Relaxed surfaces of Ca2Ag17 (R-3m)

Miller indices refer to the conventional cell with roughly a = 9.6 Å, c = 14.3 Å. A slab's termination, or an adsorbate's site, needn't be the most stable one. Unless it was free, the lattice is the bulk crystal's, which may come from another functional.

A (0001) slab (51 Ag and 6 Ca atoms), relaxed in r2SCAN with the first 19 atoms held:
57
Lattice="9.5533 0 0 -4.7767 8.2734 0 0 0 27.8065" pbc="T T F"
Ag 0 5.516 12.204
Ag 2.373 1.37 12.957
Ag 7.181 1.37 12.957
Ag 4.777 5.534 12.957
Ag 4.777 0 13.157
Ag -2.388 4.137 13.157
Ag 2.388 4.137 13.157
Ag 0 2.74 13.358
Ag -2.404 6.903 13.358
Ag 2.404 6.903 13.358
Ag 4.777 2.758 14.111
Ca 0 0 15.406
Ag 3.334 0.259 15.504
Ag 6.219 0.259 15.504
Ag 1.891 2.758 15.504
Ag 7.662 2.758 15.504
Ag 3.334 5.257 15.504
Ag 6.219 5.257 15.504
Ca 0 5.516 15.603
Ag 0 0 7.814
Ag 0 2.769 8.365
Ag -2.379 6.889 8.365
Ag 2.379 6.889 8.365
Ag 4.777 0.076 8.453
Ag 2.454 4.099 8.453
Ag 7.099 4.099 8.453
Ag 2.336 1.349 8.75
Ag 7.217 1.349 8.75
Ag 4.777 5.576 8.75
Ag 0 5.516 9.321
Ca 4.777 2.758 10.663
Ag -1.409 3.019 10.826
Ag 1.409 3.019 10.826
Ag -2.867 5.544 10.826
Ag 2.867 5.544 10.826
Ag -1.458 7.984 10.826
Ag 1.458 7.984 10.826
Ca 0 0 10.915
Ag 4.777 2.758 16.869
Ag 0 2.812 17.64
Ag -2.341 6.867 17.64
Ag 2.341 6.867 17.64
Ag 2.333 1.347 17.861
Ag 7.22 1.347 17.861
Ag 4.777 5.579 17.861
Ag 4.777 0.016 18.048
Ag 2.402 4.129 18.048
Ag 7.152 4.129 18.048
Ag 0 0 19.164
Ca 0 5.516 19.727
Ca 4.777 2.758 19.981
Ag -1.412 2.507 20.189
Ag 1.412 2.507 20.189
Ag -3.312 5.798 20.189
Ag 3.312 5.798 20.189
Ag -1.9 8.243 20.189
Ag 1.9 8.243 20.189

A (01-11) slab (85 Ag and 10 Ca atoms), relaxed in r2SCAN with the first 26 atoms held:
95
Lattice="9.5533 0 0 -4.7767 16.3321 0 0 0 26.7918" pbc="T T F"
Ag -1.443 6.566 11.3
Ag 1.443 6.566 11.3
Ag 0 13.342 11.783
Ag 4.777 14.001 12.149
Ag 0 8.72 12.266
Ag 4.777 3.44 12.383
Ag 0 4.099 12.749
Ag -1.443 10.875 13.231
Ag 1.443 10.875 13.231
Ag 2.404 2.401 13.361
Ag 7.149 2.401 13.361
Ca 4.777 10.659 13.405
Ag 2.886 5.3 13.454
Ag 6.668 5.3 13.454
Ag 2.404 8.199 13.548
Ag 7.149 8.199 13.548
Ag -2.388 13.466 13.454
Ag 2.388 13.466 13.454
Ca 0 16.273 13.504
Ag -3.334 16.057 13.678
Ag 3.334 16.057 13.678
Ag 0 6.501 14.16
Ag 4.777 7.16 14.526
Ag 0 1.879 14.643
Ag 0 12.931 14.76
Ag 4.777 13.59 15.126
Ag 4.777 6.045 7.667
Ag 0 1.034 8.007
Ag 4.777 1.404 8.263
Ag 2.178 2.691 8.585
Ag 7.375 2.691 8.585
Ag 3.311 8.201 8.567
Ag 6.242 8.201 8.567
Ag -2.234 10.775 8.638
Ag 2.234 10.775 8.638
Ag -2.413 16.165 8.627
Ag 2.413 16.165 8.627
Ag 2.378 5.595 8.823
Ag 7.175 5.595 8.823
Ca 0 8.064 8.929
Ag -1.446 13.377 9.025
Ag 1.446 13.377 9.025
Ca 4.777 13.894 8.999
Ag 4.777 3.881 9.455
Ag 0 4.385 9.629
Ag 4.777 10.332 9.827
Ag 0 15.525 9.934
Ag 0 10.976 10.345
Ag 3.337 1.372 10.905
Ag 6.216 1.372 10.905
Ca 0 1.217 11.028
Ag -2.43 9.283 10.992
Ag 2.43 9.283 10.992
Ag -2.943 12.121 11.046
Ag 2.943 12.121 11.046
Ag 2.347 3.96 11.062
Ag 7.206 3.96 11.062
Ca 4.777 6.763 11.073
Ag -2.423 15.045 11.171
Ag 2.423 15.045 11.171
Ag 1.431 4.059 15.58
Ag 8.122 4.059 15.58
Ca 4.777 3.8 15.723
Ag -2.356 11.893 15.742
Ag 2.356 11.893 15.742
Ag 2.329 6.653 15.847
Ag 7.224 6.653 15.847
Ag 2.423 1.314 15.909
Ag 7.131 1.314 15.909
Ca 0 9.374 15.874
Ag -1.842 14.81 15.864
Ag 1.842 14.81 15.864
Ag 3.336 9.235 15.999
Ag 6.217 9.235 15.999
Ag 4.777 15.96 16.581
Ag 4.777 11.416 16.982
Ag 4.777 0.257 17.065
Ag 0 6.135 17.332
Ag 4.777 6.669 17.43
Ca 0 13.036 17.91
Ag -3.328 13.565 17.894
Ag 3.328 13.565 17.894
Ca 0 2.565 17.952
Ag 2.547 4.996 18.041
Ag 7.007 4.996 18.041
Ag 3.371 2.429 18.284
Ag 6.183 2.429 18.284
Ag -2.175 7.893 18.317
Ag 2.175 7.893 18.317
Ag -2.363 10.761 18.28
Ag 2.363 10.761 18.28
Ag -2.533 16.176 18.274
Ag 2.533 16.176 18.274
Ag 4.777 9.162 18.603
Ag 0 9.555 18.897

A (01-12) slab (34 Ag and 4 Ca atoms), relaxed in r2SCAN:
38
Lattice="7.2425 0 0 0 9.5533 0 0 0 25.7439" pbc="T T F"
Ag 6.726 7.157 7.535
Ag 4.419 6.214 8.642
Ag 0.399 0.008 8.698
Ag 4.487 3.374 8.672
Ca 4.032 9.52 8.85
Ag 1.745 7.2 9.148
Ag 1.723 2.347 9.158
Ag 7.143 4.76 9.154
Ag 6.338 1.99 10.118
Ag 2.627 4.778 10.152
Ag 6.311 7.587 10.2
Ag 3.603 2.36 11.195
Ag 3.561 7.192 11.238
Ag 5.352 4.771 11.279
Ag 0.984 3.348 11.834
Ag 4.947 9.549 11.814
Ca 1.18 0.013 11.869
Ag 0.97 6.21 11.862
Ag 5.847 2.377 12.863
Ag 5.812 7.153 12.881
Ag 3.447 1.434 13.882
Ca 3.237 4.79 13.875
Ag 6.712 4.772 13.93
Ag 3.433 8.125 13.91
Ag 0.856 2.416 14.506
Ag 0.814 7.137 14.549
Ag 6.307 9.548 14.465
Ag 5.349 2.81 15.544
Ag 1.79 0.002 15.592
Ag 5.321 6.767 15.626
Ag 2.672 2.424 16.596
Ag 2.694 7.123 16.585
Ag 4.516 9.536 16.59
Ca 0.385 4.743 16.894
Ag 4.018 4.784 17.046
Ag 7.24 1.437 17.102
Ag 7.172 8.151 17.072
Ag 4.934 2.381 18.209

A (12-32) slab (68 Ag and 8 Ca atoms), relaxed in r2SCAN with the first 29 atoms held:
76
Lattice="10.8881 0 0 1.2529 11.9227 0 0 0 26.165" pbc="T T F"
Ag 6.645 4.25 11.202
Ag 1.493 7.217 11.209
Ag 6.937 7.242 11.191
Ag 1.842 4.487 11.52
Ag 4.178 6.273 11.499
Ca 8.009 10.47 11.549
Ag 10.888 2.312 11.767
Ag 2.722 1.914 12.065
Ag 8.166 1.914 12.065
Ag 5.444 1.515 12.362
Ca 9.576 5.28 12.581
Ag 2.519 9.477 12.631
Ag 4.855 11.263 12.61
Ag 5.204 8.533 12.921
Ag 10.648 8.509 12.939
Ag 10.94 11.5 12.928
Ag 4.178 3.96 13.226
Ag 6.07 5.961 13.494
Ag 7.963 7.962 13.762
Ag 1.493 3.414 14.048
Ag 1.201 0.422 14.059
Ag 6.937 3.389 14.067
Ag 7.286 0.66 14.378
Ag 9.622 2.445 14.357
Ca 2.565 6.643 14.407
Ag 6.697 10.407 14.625
Ag 3.975 10.009 14.923
Ag 9.419 10.009 14.923
Ag 1.253 9.61 15.22
Ag 4.054 11.63 7.807
Ag 4.594 1.84 7.854
Ag 1.531 10.822 8.33
Ag 6.822 11.06 8.299
Ag 6.536 3.7 8.402
Ag 0.933 8.027 8.554
Ag 9.486 10.253 8.715
Ag 7.297 8.444 8.766
Ca 1.382 2.368 8.966
Ag 5.458 6.204 8.994
Ag 2.724 5.861 9.07
Ag 8.207 5.771 9.154
Ag 10.911 5.363 9.532
Ag 6.815 1.256 9.683
Ag 9.074 3.252 9.747
Ca 4.098 9.078 9.769
Ag 9.516 0.517 10.008
Ag 4.159 3.576 10.041
Ag 4.047 0.461 10.145
Ag 9.591 7.799 10.39
Ag 11.433 9.836 10.673
Ag 2.547 11.761 10.901
Ca 4.106 1.421 15.46
Ag 7.988 5.641 15.476
Ag 10.284 7.415 15.478
Ag 10.621 4.694 15.745
Ag 5.174 4.712 15.774
Ag 5.475 7.678 15.79
Ag 9.58 0.142 16.109
Ag 0.695 2.062 16.296
Ag 2.52 4.139 16.588
Ag 7.923 8.429 16.899
Ag 2.762 11.419 17.045
Ag 8.161 11.364 16.967
Ca 7.921 2.779 17.177
Ag 3.03 8.652 17.177
Ag 5.529 10.242 17.254
Ag 1.211 6.539 17.478
Ag 3.934 6.195 17.791
Ag 6.652 5.87 17.909
Ag 9.389 6.133 17.895
Ca 10.781 9.499 17.934
Ag 4.832 3.52 18.207
Ag 5.025 0.812 18.324
Ag 2.477 1.882 18.388
Ag 11.088 3.87 18.4
Ag 10.537 1.042 18.581

A (10-10) slab (68 Ag and 8 Ca atoms), relaxed in r2SCAN:
76
Lattice="9.5533 0 0 0 14.0815 0 0 0 26.0691" pbc="T T F"
Ag 2.65 6.814 7.629
Ag 6.93 6.768 7.65
Ag 6.843 11.883 7.627
Ag 0.007 7.336 8.743
Ag 2.05 9.437 8.78
Ag 7.497 9.406 8.79
Ag 8.123 14.029 8.849
Ag 0.013 2.295 8.937
Ag -0.001 11.466 8.862
Ag 4.795 7.979 9.016
Ag 4.763 10.731 9.05
Ag 1.43 14.009 8.96
Ag 1.421 4.71 9.131
Ca 4.822 14.027 9.149
Ca 4.807 4.712 9.209
Ag 8.162 4.701 9.189
Ag 2.5 2.247 10.106
Ag 7.119 2.211 10.178
Ag 2.411 11.819 10.187
Ag 2.336 7.08 10.275
Ag 7.253 7.086 10.308
Ag 7.223 11.851 10.329
Ag 3.354 9.385 11.423
Ag 6.224 9.371 11.476
Ca 0.008 9.489 11.548
Ag 4.789 2.567 11.628
Ag 2.819 4.697 11.641
Ag 0.015 6.099 11.628
Ag 0.001 3.309 11.661
Ag 6.763 4.708 11.694
Ag 4.788 6.819 11.712
Ag 4.777 11.758 11.71
Ca 9.531 14.019 11.719
Ag 3.264 0.008 11.796
Ag 6.227 0.024 11.916
Ag 2.389 2.336 13.004
Ag 2.406 7.234 13.025
Ag 7.183 11.541 13.044
Ag 2.349 11.555 12.978
Ag 7.165 2.358 13.065
Ag 7.126 7.22 13.091
Ag 1.45 4.669 14.154
Ag 8.04 4.686 14.273
Ag 4.778 1.385 14.408
Ag 0.013 2.127 14.441
Ca 4.754 4.757 14.35
Ag 0 7.018 14.36
Ag 0.012 11.956 14.357
Ag 4.791 12.676 14.442
Ag 1.987 14.068 14.375
Ag 7.595 14.079 14.428
Ca 4.785 9.286 14.521
Ag 1.447 9.404 14.593
Ag 8.131 9.391 14.646
Ag 2.446 6.924 15.74
Ag 2.476 11.689 15.761
Ag 7.113 11.695 15.794
Ag 2.342 2.482 15.891
Ag 7.188 6.956 15.882
Ag 7.277 2.447 15.963
Ca 0.046 4.748 16.92
Ca 0.03 14.063 16.86
Ag 3.386 14.074 16.88
Ag 6.198 14.065 16.939
Ag 9.54 8.044 17.019
Ag 4.79 2.399 17.133
Ag 6.206 4.766 17.109
Ag 0.019 10.796 17.053
Ag 3.346 4.746 17.22
Ag 4.776 7.309 17.207
Ag 6.826 9.339 17.289
Ag 2.721 9.369 17.279
Ag 4.783 11.439 17.327
Ag 2.067 6.893 18.442
Ag 2.153 12.007 18.42
Ag 7.427 11.961 18.44

A (02-21) slab (51 Ag and 6 Ca atoms), relaxed in r2SCAN with the first 19 atoms held:
57
Lattice="9.5533 0 0 -4.7767 9.7843 0 0 0 26.1898" pbc="T T F"
Ag 2.404 2.835 11.479
Ag 7.149 2.835 11.479
Ag 0 7.72 11.505
Ag 4.777 8.447 11.7
Ag 2.886 0 12.093
Ag 6.668 0 12.093
Ag 0 1.337 12.485
Ag 4.777 2.064 12.68
Ag -2.373 6.949 12.706
Ag 2.373 6.949 12.706
Ca 0 4.598 13.443
Ag 3.334 4.431 13.664
Ag 6.219 4.431 13.664
Ag 2.388 1.863 14.077
Ag 7.165 1.863 14.077
Ag 4.777 6.755 14.077
Ag -3.334 9.08 14.49
Ag 3.334 9.08 14.49
Ca 0 8.913 14.711
Ag -2.164 8.974 7.63
Ag 2.164 8.974 7.63
Ag 4.777 4.356 7.83
Ag 0 4.796 8.047
Ag -2.604 6.095 8.013
Ag 2.604 6.095 8.013
Ag 0 7.499 8.594
Ag 4.777 8.038 8.568
Ag 2.426 3.317 8.727
Ag 7.127 3.317 8.727
Ca 4.777 1.037 9.538
Ag 1.447 0.729 9.652
Ag 8.106 0.729 9.652
Ag -2.462 7.912 10.111
Ag 2.462 7.912 10.111
Ag 0 3.006 10.161
Ag -1.445 5.358 10.575
Ag 1.445 5.358 10.575
Ca 4.777 5.221 10.732
Ag -2.356 6.537 15.436
Ag 2.356 6.537 15.436
Ag 0 1.642 15.451
Ag 4.777 2.387 15.606
Ag -1.832 3.778 16.019
Ag 1.832 3.778 16.019
Ag 4.777 5.061 16.453
Ag 2.28 0.884 16.792
Ag 7.274 0.884 16.792
Ag 0 5.823 16.784
Ca 4.777 8.24 17.149
Ag -1.469 8.171 17.51
Ag 1.469 8.171 17.51
Ag 4.777 0.659 17.941
Ag -2.513 5.637 18.075
Ag 2.513 5.637 18.075
Ag 3.382 3.05 18.214
Ag 6.171 3.05 18.214
Ca 0 2.924 18.301

A (21-31) slab (68 Ag and 8 Ca atoms), relaxed in r2SCAN with the first 28 atoms held:
76
Lattice="7.2425 0 0 2.8254 16.7801 0 0 0 26.9129" pbc="T T F"
Ag 8.165 16.024 11.167
Ag 3.65 4.094 11.637
Ag 0.942 2.959 11.803
Ag 9.165 13.043 11.787
Ag 1.413 5.671 12.089
Ag 6.447 14.061 12.089
Ag 1.884 8.382 12.375
Ag 3.728 15.078 12.391
Ag 6.418 7.248 12.541
Ag 4.729 12.097 13.011
Ca 3.106 0.779 13.128
Ag 4.591 9.242 13.134
Ag 6.78 0.865 13.153
Ag 3.787 6.419 13.298
Ag 2.355 10.811 13.615
Ag 8.165 15.202 13.933
Ag 2.347 3.977 14.077
Ca 6.02 4.062 14.103
Ag 7.36 12.379 14.097
Ag 7.223 9.524 14.22
Ag 5.533 14.374 14.69
Ag 8.223 6.543 14.84
Ag 2.825 13.239 14.855
Ag 5.505 7.561 15.142
Ag 3.296 15.951 15.142
Ag 0.942 1.882 15.428
Ag 2.787 8.578 15.444
Ag 5.476 0.748 15.594
Ag 1.859 6.902 7.708
Ag 1.271 0.373 8.027
Ag 6.561 8.536 8.02
Ag 6.634 5.617 8.203
Ag 7.024 11.366 8.274
Ca 5.173 0.385 8.385
Ag 4.544 10.281 8.62
Ag 1.886 9.43 8.816
Ag 7.219 2.807 8.883
Ag 4.575 3.884 8.875
Ag 2.369 12.141 8.982
Ag 1.936 4.733 9.415
Ag 2.927 14.828 9.427
Ag 7.509 13.836 9.468
Ag 2.803 1.95 9.814
Ag 4.908 12.819 10.031
Ag 5.579 15.786 10.032
Ca 4.128 7.275 10.082
Ag 7.784 7.327 10.11
Ag 0.502 0.526 10.606
Ag 6.248 4.903 10.908
Ag 3.305 10.521 11.037
Ag 5.424 2.106 11.051
Ca 6.95 10.493 11.146
Ag 3.72 5.629 15.996
Ca 5.011 11.144 16.09
Ag 3.705 2.744 16.171
Ag 8.652 11.092 16.192
Ag 5.699 16.709 16.314
Ag 1.369 4.303 16.629
Ca 7.853 14.352 17.143
Ag 6.349 5.801 17.176
Ag 7.052 8.78 17.196
Ag 4.061 14.34 17.164
Ag 6.324 2.87 17.426
Ag 7.205 0.068 17.812
Ag 1.767 6.779 17.823
Ag 4.445 7.747 17.763
Ag 4.547 0.947 18.334
Ag 1.904 2.012 18.337
Ag 2.373 9.457 18.251
Ag 2.9 12.171 18.355
Ag 7.487 11.279 18.635
Ca 3.938 4.472 18.81
Ag 4.977 10.222 18.942
Ag 5.332 15.949 18.991
Ag 5.485 13.052 19.056
Ag 7.844 4.465 19.204

A (11-23) slab (68 Ag and 8 Ca atoms), relaxed in r2SCAN with the first 26 atoms held:
76
Lattice="7.2425 0 0 -0.9418 15.3003 0 0 0 27.5717" pbc="T T F"
Ag 5.359 10.003 12.023
Ag 4.456 13.078 12.006
Ag 0.02 14.625 12.023
Ag 3.456 4.542 12.337
Ag 0.824 5.645 12.543
Ag 5.83 0.582 12.686
Ag 2.651 10.819 12.829
Ag 0.02 11.922 13.034
Ag 3.456 1.839 13.348
Ag 5.359 6.461 13.348
Ag 6.262 3.386 13.366
Ag 0.824 1.142 14.228
Ag 3.954 8.801 14.206
Ca 0.28 8.832 14.289
Ag 1.738 3.758 14.36
Ag 4.888 11.408 14.36
Ca 2.253 13.985 14.43
Ag 2.651 6.374 14.492
Ag 5.822 14.016 14.514
Ag 5.359 1.056 15.371
Ag 4.456 4.13 15.354
Ag 0.02 5.677 15.371
Ag 2.514 10.895 15.685
Ag -0.118 11.998 15.891
Ag 4.888 6.935 16.034
Ag 2.651 1.871 16.177
Ag 4.716 11.474 7.631
Ag 5.815 13.972 7.605
Ag 1.647 3.681 7.782
Ag 2.824 6.349 7.764
Ag 0.293 1.353 7.947
Ag 3.501 8.961 7.989
Ca 1.179 11.398 7.981
Ca 3.946 1.356 8.131
Ag 6.203 3.713 8.594
Ag 5.499 6.718 8.718
Ag 0.939 8.201 8.673
Ag 3.378 13.559 8.899
Ag 5.872 9.535 9.223
Ag 0.761 14.6 9.157
Ag 3.612 4.437 9.494
Ag 0.968 5.587 9.706
Ag 6.251 0.001 10.019
Ag 6.245 12.327 10.013
Ag 3.509 10.833 10.084
Ag 4.912 2.447 10.882
Ca 1.158 2.489 10.91
Ag 0.812 10.086 10.892
Ag 5.844 5.045 11.013
Ca 3.206 7.631 11.027
Ag 1.73 12.723 10.993
Ag 3.557 0.037 11.132
Ag 6.748 7.679 11.175
Ag 0.027 2.923 16.369
Ag 5.34 9.733 16.628
Ag 2.564 8.221 16.698
Ag 4.401 12.811 16.725
Ag 2.997 15.145 17.501
Ca 2.201 5.016 17.621
Ag -0.072 7.5 17.6
Ca -0.729 15.193 17.592
Ag 4.84 2.518 17.683
Ag 6.04 5 17.814
Ag 0.782 10.112 17.771
Ag 1.689 12.744 17.859
Ag 3.529 10.656 18.591
Ag 6.269 12.046 18.7
Ag 4.41 6.956 18.883
Ag 2.446 2.038 19.049
Ag 7.072 2.739 19.258
Ag 2.028 8.238 19.391
Ag 5.864 9.296 19.372
Ag 4.037 13.447 19.462
Ag 4.314 4.149 19.819
Ag 1.495 14.67 19.854
Ag 4.94 0.936 19.962

A (10-14) slab (68 Ag and 8 Ca atoms), relaxed in r2SCAN with the first 28 atoms held:
76
Lattice="9.5533 0 0 0 11.9883 0 0 0 27.3507" pbc="T T F"
Ag 2.404 5.793 11.453
Ag 7.149 5.793 11.453
Ag 3.334 10.827 12.08
Ag 6.219 10.827 12.08
Ca 0 10.627 12.272
Ag 4.777 1.684 12.383
Ag 4.777 4.689 12.358
Ag 2.388 3.326 12.721
Ag 7.165 3.326 12.721
Ag 0 1.962 13.083
Ag 0 4.968 13.058
Ca 4.777 8.012 13.17
Ag 1.443 7.813 13.362
Ag 8.11 7.813 13.362
Ag 2.373 0.858 13.989
Ag 7.181 0.858 13.989
Ag 2.886 5.513 14.341
Ag 6.668 5.513 14.341
Ag 4.777 11.508 14.341
Ag 2.373 10.168 14.693
Ag 7.181 10.168 14.693
Ag 1.443 3.214 15.319
Ag 8.11 3.214 15.319
Ca 4.777 3.014 15.511
Ag 0 6.059 15.623
Ag 0 9.065 15.598
Ag 2.388 7.701 15.96
Ag 7.165 7.701 15.96
Ag 4.777 2.873 7.816
Ag 2.402 4.357 7.784
Ag 7.151 4.357 7.784
Ag 3.301 8.57 7.971
Ag 6.252 8.57 7.971
Ag 2.318 1.595 8.36
Ag 7.235 1.595 8.36
Ag 1.428 6.673 8.765
Ag 8.126 6.673 8.765
Ag 0 0.3 9.201
Ag 0 9.276 9.172
Ca 4.777 6.156 9.275
Ag 2.367 10.927 9.324
Ag 7.187 10.927 9.324
Ag 4.777 0.612 9.737
Ca 0 3.701 9.97
Ag 4.777 9.682 9.988
Ag 3.376 3.391 10.185
Ag 6.177 3.391 10.185
Ag 2.381 8.516 10.751
Ag 7.172 8.516 10.751
Ag 1.909 1.088 11.121
Ag 7.645 1.088 11.121
Ag 0 7.107 11.099
Ag 4.777 6.345 16.288
Ag 4.777 9.304 16.25
Ca 0 0.358 16.395
Ag 3.299 0.222 16.594
Ag 6.254 0.222 16.594
Ag 2.422 5.198 17.133
Ag 7.132 5.198 17.133
Ag 0 3.891 17.634
Ag 2.123 9.84 17.642
Ag 7.431 9.84 17.642
Ag 2.406 2.58 18.022
Ag 7.148 2.58 18.022
Ca 0 7.529 18.431
Ag 3.37 7.49 18.63
Ag 6.184 7.49 18.63
Ag 4.777 1.394 18.689
Ag 4.777 10.403 18.778
Ca 4.777 4.587 19.141
Ag 0 10.754 19.134
Ag 2.392 0.083 19.265
Ag 7.162 0.083 19.265
Ag 0 1.625 19.299
Ag 1.465 5.032 19.688
Ag 8.088 5.032 19.688

A (01-15) slab (68 Ag and 8 Ca atoms), relaxed in r2SCAN with the first 25 atoms held:
76
Lattice="9.5533 0 0 4.7767 14.566 0 0 0 25.7121" pbc="T T F"
Ag 4.777 7.443 10.883
Ag 2.388 6.185 11.523
Ag 7.165 6.185 11.523
Ag 6.668 13.468 11.523
Ag 12.439 13.468 11.523
Ag 2.373 3.501 12.225
Ag 7.181 3.501 12.225
Ag 9.553 4.927 12.163
Ca 4.777 10.825 12.319
Ag 8.11 11.102 12.328
Ag 10.996 11.102 12.328
Ag 9.553 13.917 12.842
Ag 4.777 2.269 12.856
Ag 4.777 5.187 12.87
Ag 3.334 8.002 13.384
Ag 6.219 8.002 13.384
Ca 9.553 8.278 13.394
Ag 2.373 1.037 13.487
Ag 7.181 1.037 13.487
Ag 4.777 14.177 13.549
Ag 1.891 5.636 14.189
Ag 7.662 5.636 14.189
Ag 7.165 12.919 14.189
Ag 11.942 12.919 14.189
Ag 9.553 11.661 14.829
Ag 9.553 0.657 7.932
Ag 8.08 9.006 8.178
Ag 11.027 9.006 8.178
Ag 4.777 0.967 8.401
Ag 2.242 2.233 8.406
Ag 7.311 2.233 8.406
Ca 4.777 9.54 8.561
Ag 7.171 14.04 8.76
Ag 11.936 14.04 8.76
Ag 2.973 6.767 8.851
Ag 6.58 6.767 8.851
Ag 4.777 12.794 9.507
Ag 8.163 4.487 9.61
Ag 10.944 4.487 9.61
Ag 7.145 11.381 9.598
Ag 11.961 11.381 9.598
Ca 4.777 4.077 9.808
Ag 9.553 7.091 9.939
Ag 9.553 13.06 10.119
Ag 9.553 10.127 10.188
Ag 3.326 1.207 10.774
Ag 6.227 1.207 10.774
Ca 9.553 1.618 10.84
Ag 7.148 8.884 10.844
Ag 11.958 8.884 10.844
Ag 3.324 3.335 14.94
Ag 6.229 3.335 14.94
Ag 7.181 10.227 14.863
Ag 11.925 10.227 14.863
Ca 9.553 2.909 15.011
Ag 4.777 9.001 15.517
Ag 4.777 6.081 15.579
Ag 4.777 12.014 15.759
Ca 4.777 0.48 15.913
Ag 1.444 0.047 16.099
Ag 8.109 0.047 16.099
Ag 7.186 7.739 16.107
Ag 11.921 7.739 16.107
Ag 9.553 6.319 16.204
Ag 2.387 5.095 16.949
Ag 7.166 5.095 16.949
Ag 7.783 12.338 16.872
Ag 11.324 12.338 16.872
Ca 9.553 9.558 17.152
Ag 4.777 3.666 17.303
Ag 2.34 2.341 17.363
Ag 7.214 2.341 17.363
Ag 6.253 10.116 17.53
Ag 12.854 10.116 17.53
Ag 9.553 3.976 17.893
Ag 9.553 1.196 18.13
